Relaxed point defects in Cd2OSe (I-42d)

Each is one defect in a periodic cell, named by the atoms that it adds and removes. Nearby atoms may have rearranged, and its site needn't be the most stable one. Unless it was free, the lattice is the bulk crystal's, which may come from another functional.

One interstitial Ag atom (AgCd24O12Se12, charge +1), loosely relaxed in r2SCAN:
49
Lattice="2.804 -8.4121 -5.4826 2.804 8.4121 -5.4826 8.4121 -2.804 5.4826" pbc="T T T"
O 5.62 -2.817 -8.262
O 5.571 2.796 -8.253
Cd 7.032 -1.775 -6.919
Cd 4.165 1.729 -6.925
Cd 4.246 -3.726 -6.821
O 8.407 -2.841 -5.558
Se 5.572 -0.039 -5.548
Se 5.605 5.606 -5.457
Se 5.581 -5.568 -5.442
Cd 12.973 -4.272 -4.15
Cd 9.419 -1.409 -4.226
Cd 7.346 1.401 -4.214
Cd 3.804 4.187 -4.16
Cd 3.805 -7.033 -4.117
Cd 7.383 -4.168 -4.138
Cd 3.854 -1.419 -4.09
Cd 9.265 -6.957 -3.916
Se 11.184 -2.816 -2.85
O 8.411 0.013 -2.869
Se 5.624 -8.368 -2.75
Se 5.562 -2.868 -2.756
Se 5.534 2.715 -2.791
O 8.37 5.578 -2.724
O 8.366 -5.484 -2.647
O 2.888 -0.05 -2.638
Cd 9.995 1.079 -1.719
Cd 6.857 -0.961 -1.609
Cd 4.115 -4.597 -1.371
Cd 6.943 4.481 -1.447
Cd 6.964 -6.582 -1.339
Cd 9.809 -4.455 -1.321
Cd 1.406 -1.031 -1.325
Cd 4.204 1.052 -1.238
O 11.197 -0.004 -0.073
Se 8.402 -8.382 -0.036
O 5.57 -5.543 -0.006
O 11.207 -5.545 -0.013
Se 8.413 -2.612 0.004
Se 8.394 2.706 -0.042
O 11.189 5.576 0.011
O 5.641 0.013 0.064
Ag 8.49 0.079 0.333
Cd 10.236 -7.033 1.288
Cd 6.601 -4.113 1.301
Cd 4.579 -1.406 1.386
Cd 10.444 -1.449 1.488
Se 8.49 -5.477 2.574
Se 8.435 -0.01 2.953
Cd 6.937 -1.855 4.163

One interstitial Ag atom (AgCd24O12Se12, charge +3), loosely relaxed in r2SCAN:
49
Lattice="2.804 -8.4121 -5.4826 2.804 8.4121 -5.4826 8.4121 -2.804 5.4826" pbc="T T T"
O 5.604 -2.823 -8.152
Se 8.281 0.026 -8.1
O 5.478 2.863 -8.136
Cd 4.288 -3.943 -6.78
Cd 4.237 1.665 -6.79
Cd 6.989 -1.847 -6.744
Se 5.669 -5.765 -5.471
O 8.337 2.743 -5.463
O 2.863 2.814 -5.479
O 2.908 -2.933 -5.391
O 8.408 -2.89 -5.427
O 13.905 -2.642 -5.38
Se 5.553 -0.115 -5.388
Se 11.101 0.119 -5.325
Cd 7.413 1.2 -4.155
Cd 7.462 -4.378 -4.123
Cd 9.419 -1.492 -4.095
Cd 3.783 -6.897 -3.981
Cd 3.872 -1.554 -3.952
Cd 3.861 4.185 -3.984
Cd 13.035 -4.038 -3.838
O 8.533 -5.757 -2.787
Se 5.828 2.904 -2.848
Se 5.667 -3.076 -2.665
O 8.304 -0.199 -2.651
O 3.052 0.101 -2.737
Se 11.08 -2.832 -2.596
Cd 6.996 -6.579 -1.405
Cd 9.962 -4.875 -1.384
Cd 6.831 -1.226 -1.366
Cd 4.49 1.169 -1.438
Cd 9.678 -10.034 -1.302
Cd 4.067 -4.616 -1.252
Cd 1.535 -0.239 -1.257
Cd 7.031 4.661 -1.326
Cd 9.623 0.623 -1.223
Ag 11.188 2.977 -0.667
Se 2.549 -2.654 -0.211
Se 8.649 2.858 -0.108
O 5.673 -0.034 0.014
Se 8.545 -3.221 0.213
Cd 10.35 -1.48 1.317
Cd 6.086 -4.183 1.437
Cd 4.374 -1.208 1.368
Cd 6.813 1.288 1.363
Cd 10.118 -6.959 1.463
Se 8.651 -4.68 2.216
O 5.476 -2.601 2.726
Se 8.531 -0.121 2.721

One interstitial Ag atom (AgCd24O12Se12, charge +2, atomic moments summing to 0.7 μB), relaxed in r2SCAN:
49
Lattice="2.804 -8.4121 -5.4826 2.804 8.4121 -5.4826 8.4121 -2.804 5.4826" pbc="T T T"
O 5.614 -2.808 -8.261
O 5.568 2.797 -8.25
Cd 7.034 -1.759 -6.931
Cd 4.182 1.732 -6.905
Cd 4.265 -3.718 -6.806
O 8.406 -2.84 -5.575
Se 5.582 -0.04 -5.538
Se 5.617 5.603 -5.463
Se 5.555 -5.6 -5.448
Cd 7.369 -4.155 -4.15
Cd 9.402 -1.397 -4.246
Cd 7.344 1.416 -4.207
Cd 3.814 4.213 -4.164
Cd 3.777 -7.048 -4.099
Cd 12.951 -4.26 -4.131
Cd 3.856 -1.435 -4.092
Cd 2.102 1.351 -4.014
Cd 9.215 -6.951 -3.923
O 8.409 0.018 -2.874
Se 5.637 -8.351 -2.755
Se 11.166 -2.782 -2.847
Se 5.52 2.711 -2.784
Se 5.572 -2.868 -2.744
O 8.366 5.555 -2.718
O 8.358 -5.469 -2.647
O 2.886 -0.065 -2.642
Cd 10.013 1.059 -1.739
Cd 6.844 -0.95 -1.624
Cd 6.929 4.467 -1.451
Cd 4.124 -4.603 -1.375
Cd 6.976 -6.585 -1.321
Cd 9.822 -4.455 -1.338
Cd 1.408 -1.035 -1.31
Cd 4.2 1.032 -1.238
O 11.201 0.014 -0.071
Se 8.441 -8.389 -0.042
O 5.575 -5.542 -0.006
O 11.198 -5.548 -0.026
Se 8.422 -2.564 0.022
Se 8.403 2.649 -0.029
O 11.175 5.57 0.014
O 5.639 0.001 0.069
Ag 8.495 0.069 0.351
Cd 10.235 -7.015 1.315
Cd 6.605 -4.111 1.288
Cd 4.57 -1.421 1.395
Se 8.481 -5.456 2.571
Se 8.439 -0.009 2.926
Cd 6.932 -1.878 4.154
